Relaxed structures: P6/mmm TaB2(10-12) on F-43m BP(110)

3 cells of TaB2(10-12) on 4 of BP(110), with [10-1-1] along [1-10]; the film is strained by +1.9% and −2.1% in the plane and +0.4% along its normal. The learned potential PET-MAD placed the film on the substrate, for up to three pairs of terminations. DFT then relaxed up to 6 Å on each side of the interface, with the rest of the substrate held and the rest of the film rigid, and the same atoms of each slab alone.

The interface (104 B, 56 P and 24 Ta atoms), relaxed in r2SCAN+rVV10:
184
Lattice="6.4021 0 0 0 9.0539 0 0 0 48" pbc="T T F"
P 0.001 1.087 7.384
P 3.201 1.087 7.384
P 0.001 5.614 7.384
P 3.201 5.614 7.384
B 1.602 2.029 7.855
B 4.803 2.029 7.855
B 1.602 6.556 7.855
B 4.803 6.556 7.855
B 0 0.004 9.103
B 3.201 0.004 9.103
P 1.601 3.427 9.125
P 4.802 3.427 9.125
B 0 4.531 9.103
B 3.201 4.531 9.103
P 1.601 7.954 9.125
P 4.802 7.954 9.125
P 0.001 1.128 10.723
P 3.202 1.128 10.723
B 1.602 2.262 10.736
B 4.803 2.262 10.736
P 0.001 5.655 10.723
P 3.202 5.655 10.723
B 1.602 6.789 10.736
B 4.803 6.789 10.736
B 0 0 12.329
B 3.201 0 12.329
P 1.601 3.395 12.329
P 4.802 3.395 12.329
B 0 4.527 12.329
B 3.201 4.527 12.329
P 1.601 7.922 12.329
P 4.802 7.922 12.329
P 0 1.132 13.93
P 3.201 1.132 13.93
B 1.601 2.264 13.93
B 4.802 2.264 13.93
P 0 5.659 13.93
P 3.201 5.659 13.93
B 1.601 6.79 13.93
B 4.802 6.79 13.93
B 0 0 15.53
B 3.201 0 15.53
P 1.601 3.395 15.53
P 4.802 3.395 15.53
B 0 4.527 15.53
B 3.201 4.527 15.53
P 1.601 7.922 15.53
P 4.802 7.922 15.53
P 0 1.132 17.131
P 3.201 1.132 17.131
B 1.601 2.264 17.131
B 4.802 2.264 17.131
P 0 5.659 17.131
P 3.201 5.659 17.131
B 1.601 6.79 17.131
B 4.802 6.79 17.131
B 0 0 18.731
B 3.201 0 18.731
P 1.601 3.395 18.731
P 4.802 3.395 18.731
B 0 4.527 18.731
B 3.201 4.527 18.731
P 1.601 7.922 18.731
P 4.802 7.922 18.731
P 0 1.132 20.332
P 3.201 1.132 20.332
B 1.601 2.264 20.332
B 4.802 2.264 20.332
P 0 5.659 20.332
P 3.201 5.659 20.332
B 1.601 6.79 20.332
B 4.802 6.79 20.332
B 0 0 21.932
B 3.201 0 21.932
P 1.601 3.395 21.932
P 4.802 3.395 21.932
B 0 4.527 21.932
B 3.201 4.527 21.932
P 1.601 7.922 21.932
P 4.802 7.922 21.932
P 3.195 1.14 23.508
B 1.587 2.262 23.529
B 4.803 2.264 23.522
P 3.193 5.652 23.536
P 6.398 5.667 23.535
B 1.596 6.793 23.547
B 4.796 6.79 23.522
P 6.399 1.126 23.56
B 3.195 0.013 25.081
P 1.565 3.38 25.137
P 4.805 3.391 25.122
B 3.176 4.501 25.131
B 6.395 4.537 25.133
P 4.796 7.929 25.109
P 1.602 7.934 25.161
B 6.399 9.05 25.197
P 3.178 1.175 26.64
B 1.566 2.246 26.741
B 4.81 2.231 26.697
P 3.188 5.649 26.707
B 4.755 6.763 26.653
P 0.014 5.712 26.766
B 1.63 6.813 26.782
P 6.37 1.064 26.894
B 3.139 0.051 28.097
P 4.829 3.438 28.207
B 0.078 4.404 28.163
P 1.708 3.409 28.328
B 3.274 4.619 28.297
P 4.652 7.791 28.289
P 1.622 7.895 28.518
B 6.261 8.876 28.602
Ta 3.433 0.069 30.241
Ta 3.388 3.173 30.209
Ta 3.48 6.2 30.166
B 5.794 0.162 30.394
B 5.754 6.153 30.643
B 5.734 3.137 30.714
B 5.026 1.631 30.989
B 5.029 4.651 30.998
B 5.074 7.682 31.067
Ta 0.966 1.656 31.601
Ta 0.942 4.647 31.58
Ta 0.987 7.661 31.557
B 3.397 1.622 32.003
B 3.395 4.654 31.982
B 3.418 7.67 32.02
B 2.63 6.162 32.419
B 2.629 0.124 32.472
B 2.628 3.141 32.453
Ta 5.05 0.13 32.965
Ta 5.013 3.143 33.006
Ta 5.023 6.159 32.962
B 1.056 0.122 33.38
B 1.06 3.143 33.409
B 1.06 6.166 33.383
B 0.297 1.637 33.86
B 0.295 4.657 33.854
B 0.307 7.668 33.865
Ta 2.709 1.627 34.35
Ta 2.715 4.658 34.332
Ta 2.709 7.666 34.328
B 5.145 1.629 34.824
B 5.146 4.653 34.83
B 5.148 7.669 34.814
B 4.392 0.123 35.281
B 4.383 3.143 35.289
B 4.388 6.163 35.287
Ta 0.405 0.125 35.75
Ta 0.405 3.143 35.75
Ta 0.405 6.161 35.75
B 2.844 0.125 36.204
B 2.844 3.143 36.204
B 2.844 6.16 36.204
B 2.067 1.634 36.661
B 2.067 4.652 36.661
B 2.067 7.67 36.661
Ta 4.477 1.634 37.17
Ta 4.477 4.652 37.17
Ta 4.477 7.67 37.17
B 0.497 1.634 37.599
B 0.497 4.652 37.599
B 0.497 7.67 37.599
B 6.097 0.124 38.062
B 6.097 3.142 38.062
B 6.097 6.16 38.062
Ta 2.171 0.124 38.499
Ta 2.171 3.142 38.499
Ta 2.171 6.16 38.499
B 4.545 0.125 39.181
B 4.545 3.143 39.181
B 4.545 6.161 39.181
B 3.786 1.633 39.627
B 3.786 4.651 39.627
B 3.786 7.669 39.627
Ta 6.296 1.633 39.854
Ta 6.296 4.651 39.854
Ta 6.296 7.669 39.854
B 2.192 1.632 40.425
B 2.192 4.65 40.425
B 2.192 7.668 40.425
B 1.397 0.122 40.686
B 1.397 3.14 40.686
B 1.397 6.158 40.686

The strained slab of P6/mmm TaB2(10-12) alone (48 B and 24 Ta atoms), relaxed in r2SCAN+rVV10:
72
Lattice="6.4021 0 0 0 9.0539 0 0 0 24" pbc="T T F"
Ta 3.506 0.132 6.843
Ta 3.506 3.15 6.843
Ta 3.506 6.168 6.843
B 5.267 1.641 6.864
B 5.267 4.659 6.864
B 5.267 7.677 6.864
B 5.832 0.132 7.098
B 5.832 3.15 7.098
B 5.832 6.168 7.098
Ta 0.983 1.641 8.044
Ta 0.983 4.659 8.044
Ta 0.983 7.677 8.043
B 3.377 1.641 8.559
B 3.377 4.659 8.559
B 3.377 7.677 8.559
B 2.606 0.132 8.972
B 2.606 3.15 8.972
B 2.606 6.168 8.972
Ta 5.021 0.132 9.445
Ta 5.021 3.15 9.445
Ta 5.021 6.168 9.445
B 1.038 0.132 9.889
B 1.038 3.15 9.889
B 1.038 6.168 9.889
B 0.269 1.641 10.327
B 0.269 4.659 10.327
B 0.269 7.677 10.327
Ta 2.695 1.641 10.84
Ta 2.695 4.659 10.84
Ta 2.695 7.677 10.84
B 5.125 1.641 11.286
B 5.125 4.659 11.286
B 5.125 7.677 11.286
B 4.381 0.132 11.784
B 4.381 3.15 11.784
B 4.381 6.168 11.784
Ta 0.39 0.132 12.245
Ta 0.39 3.15 12.245
Ta 0.39 6.168 12.245
B 2.829 0.132 12.698
B 2.829 3.15 12.698
B 2.829 6.168 12.698
B 2.052 1.641 13.155
B 2.052 4.659 13.155
B 2.052 7.677 13.155
Ta 4.462 1.641 13.665
Ta 4.462 4.659 13.665
Ta 4.462 7.677 13.665
B 0.482 1.641 14.094
B 0.482 4.659 14.094
B 0.482 7.677 14.094
B 6.082 0.132 14.556
B 6.082 3.15 14.556
B 6.082 6.168 14.556
Ta 2.156 0.131 14.993
Ta 2.156 3.149 14.993
Ta 2.156 6.167 14.993
B 4.53 0.132 15.675
B 4.53 3.15 15.675
B 4.53 6.168 15.675
B 3.771 1.64 16.122
B 3.771 4.658 16.122
B 3.771 7.676 16.122
Ta 6.281 1.641 16.348
Ta 6.281 4.658 16.348
Ta 6.281 7.676 16.348
B 2.177 1.64 16.92
B 2.177 4.658 16.92
B 2.177 7.676 16.92
B 1.382 0.13 17.18
B 1.382 3.148 17.18
B 1.382 6.166 17.18

The interface (104 B, 56 P and 24 Ta atoms), relaxed in r2SCAN+rVV10:
184
Lattice="6.4021 0 0 0 9.0539 0 0 0 46.08" pbc="T T F"
P 0.001 1.087 6.629
P 3.201 1.087 6.629
P 0.001 5.614 6.629
P 3.201 5.614 6.629
B 1.602 2.029 7.1
B 4.803 2.029 7.1
B 1.602 6.556 7.1
B 4.803 6.556 7.1
B 0 0.004 8.348
B 3.201 0.004 8.348
B 0 4.531 8.348
B 3.201 4.531 8.348
P 1.601 3.427 8.37
P 4.802 3.427 8.37
P 1.601 7.954 8.37
P 4.802 7.954 8.37
P 0.001 1.128 9.968
P 3.202 1.128 9.968
B 1.602 2.262 9.981
B 4.803 2.262 9.981
P 0.001 5.655 9.968
P 3.202 5.655 9.968
B 1.602 6.789 9.981
B 4.803 6.789 9.981
B 0 0 11.574
B 3.201 0 11.574
P 1.601 3.395 11.574
P 4.802 3.395 11.574
B 0 4.527 11.574
B 3.201 4.527 11.574
P 1.601 7.922 11.574
P 4.802 7.922 11.574
P 0 1.132 13.175
P 3.201 1.132 13.175
B 1.601 2.264 13.175
B 4.802 2.264 13.175
P 0 5.659 13.175
P 3.201 5.659 13.175
B 1.601 6.79 13.175
B 4.802 6.79 13.175
B 0 0 14.775
B 3.201 0 14.775
P 1.601 3.395 14.775
P 4.802 3.395 14.775
B 0 4.527 14.775
B 3.201 4.527 14.775
P 1.601 7.922 14.775
P 4.802 7.922 14.775
P 0 1.132 16.376
P 3.201 1.132 16.376
B 1.601 2.264 16.376
B 4.802 2.264 16.376
P 0 5.659 16.376
P 3.201 5.659 16.376
B 1.601 6.79 16.376
B 4.802 6.79 16.376
B 0 0 17.977
B 3.201 0 17.977
P 1.601 3.395 17.977
P 4.802 3.395 17.977
B 0 4.527 17.977
B 3.201 4.527 17.977
P 1.601 7.922 17.977
P 4.802 7.922 17.977
P 0 1.132 19.577
P 3.201 1.132 19.577
B 1.601 2.264 19.577
B 4.802 2.264 19.577
P 0 5.659 19.577
P 3.201 5.659 19.577
B 1.601 6.79 19.577
B 4.802 6.79 19.577
B 0 0 21.177
B 3.201 0 21.177
P 1.601 3.395 21.177
P 4.802 3.395 21.177
B 0 4.527 21.177
B 3.201 4.527 21.177
P 1.601 7.922 21.177
P 4.802 7.922 21.177
P 3.205 1.138 22.777
P 6.399 1.126 22.794
B 1.597 2.262 22.772
B 4.807 2.262 22.78
P 0 5.665 22.781
P 3.21 5.653 22.787
B 1.608 6.79 22.757
B 4.803 6.795 22.787
P 1.608 7.927 24.335
B 3.215 0.017 24.383
P 1.597 3.406 24.36
P 4.825 3.38 24.388
B 3.222 4.502 24.391
B 6.386 4.535 24.382
P 4.792 7.927 24.401
B 0.001 9.047 24.415
B 1.593 6.705 25.824
B 1.629 2.226 25.906
P 3.261 1.192 25.971
B 4.874 2.289 26.022
P 3.172 5.624 25.997
P 6.356 5.689 25.984
B 4.74 6.805 26.021
P 0.042 1.105 26.063
P 1.687 7.842 27.299
P 1.452 3.388 27.419
B 3.127 0.083 27.518
B 3.206 4.491 27.599
B 0.051 4.655 27.611
P 4.806 7.984 27.627
B 0.14 8.904 27.604
P 4.814 3.424 27.653
B 2.25 0.995 28.955
B 2.229 4.133 29.041
B 1.961 7.022 28.979
B 1.455 2.533 29.223
B 1.04 5.516 29.159
B 1.112 8.699 29.272
Ta 3.704 5.595 29.875
Ta 3.708 8.533 29.871
Ta 3.838 2.543 29.952
B 6.23 2.539 30.24
B 6.077 5.56 30.267
B 6.13 8.589 30.317
B 5.429 1.04 30.656
B 5.42 4.048 30.681
B 5.384 7.076 30.735
Ta 1.446 1.023 31.244
Ta 1.409 4.074 31.183
Ta 1.353 7.077 31.16
B 3.869 1.032 31.701
B 3.859 4.051 31.693
B 3.847 7.077 31.717
B 3.057 5.569 32.121
B 3.065 2.551 32.161
B 3.072 8.577 32.156
Ta 5.519 2.544 32.64
Ta 5.494 5.566 32.661
Ta 5.498 8.588 32.676
B 1.521 2.551 33.106
B 1.516 5.568 33.084
B 1.521 8.583 33.097
B 0.753 1.04 33.565
B 0.748 4.059 33.558
B 0.746 7.074 33.564
Ta 3.179 1.036 34.049
Ta 3.17 4.063 34.03
Ta 3.154 7.074 34.029
B 5.595 1.04 34.512
B 5.595 4.058 34.512
B 5.595 7.076 34.512
B 4.832 2.549 34.978
B 4.832 5.567 34.978
B 4.832 8.585 34.978
Ta 0.858 2.549 35.458
Ta 0.858 5.567 35.458
Ta 0.858 8.585 35.458
B 3.287 2.549 35.917
B 3.287 5.567 35.917
B 3.287 8.585 35.917
B 2.508 1.04 36.373
B 2.508 4.058 36.373
B 2.508 7.076 36.373
Ta 4.927 1.039 36.834
Ta 4.927 4.057 36.834
Ta 4.927 7.075 36.834
B 0.945 1.04 37.318
B 0.945 4.058 37.318
B 0.945 7.076 37.318
B 0.15 2.549 37.754
B 0.15 5.567 37.754
B 0.15 8.585 37.754
Ta 2.619 2.55 38.217
Ta 2.619 5.568 38.217
Ta 2.619 8.586 38.217
B 4.904 2.549 38.967
B 4.904 5.566 38.967
B 4.904 8.585 38.967
B 4.202 1.038 39.141
B 4.202 4.056 39.141
B 4.202 7.074 39.141
Ta 0.186 1.041 39.477
Ta 0.186 4.059 39.477
Ta 0.186 7.077 39.477

The strained slab of P6/mmm TaB2(10-12) alone (48 B and 24 Ta atoms), relaxed in r2SCAN+rVV10:
72
Lattice="6.4021 0 0 0 9.0539 0 0 0 24" pbc="T T F"
B 2.191 1.046 6.772
B 2.191 4.064 6.772
B 2.191 7.082 6.772
B 1.397 2.555 7.037
B 1.397 5.573 7.037
B 1.397 8.591 7.037
Ta 3.71 2.555 7.627
Ta 3.71 5.573 7.627
Ta 3.71 8.591 7.627
B 6.226 2.555 7.884
B 6.226 5.573 7.884
B 6.226 8.591 7.884
B 5.466 1.046 8.331
B 5.466 4.064 8.331
B 5.466 7.082 8.331
Ta 1.425 1.046 8.99
Ta 1.425 4.064 8.99
Ta 1.425 7.082 8.99
B 3.914 1.046 9.401
B 3.914 4.064 9.401
B 3.914 7.082 9.401
B 3.111 2.555 9.86
B 3.111 5.573 9.86
B 3.111 8.591 9.86
Ta 5.527 2.555 10.357
Ta 5.527 5.573 10.357
Ta 5.527 8.591 10.357
B 1.558 2.555 10.829
B 1.558 5.573 10.829
B 1.558 8.591 10.829
B 0.78 1.046 11.294
B 0.78 4.064 11.294
B 0.78 7.082 11.294
Ta 3.2 1.046 11.741
Ta 3.2 4.064 11.741
Ta 3.2 7.082 11.741
B 5.632 1.046 12.223
B 5.632 4.064 12.223
B 5.632 7.082 12.223
B 4.869 2.555 12.689
B 4.869 5.573 12.689
B 4.869 8.591 12.689
Ta 0.895 2.555 13.169
Ta 0.895 5.573 13.169
Ta 0.895 8.591 13.169
B 3.324 2.555 13.629
B 3.324 5.573 13.629
B 3.324 8.591 13.629
B 2.545 1.047 14.085
B 2.545 4.064 14.085
B 2.545 7.082 14.085
Ta 4.964 1.045 14.545
Ta 4.964 4.063 14.545
Ta 4.964 7.081 14.545
B 0.983 1.046 15.029
B 0.983 4.064 15.029
B 0.983 7.082 15.029
B 0.188 2.555 15.466
B 0.188 5.574 15.466
B 0.188 8.591 15.466
Ta 2.656 2.556 15.929
Ta 2.656 5.574 15.929
Ta 2.656 8.592 15.929
B 4.941 2.555 16.678
B 4.941 5.573 16.678
B 4.941 8.591 16.678
B 4.239 1.045 16.852
B 4.239 4.063 16.852
B 4.239 7.081 16.852
Ta 0.223 1.047 17.188
Ta 0.223 4.065 17.188
Ta 0.223 7.083 17.188
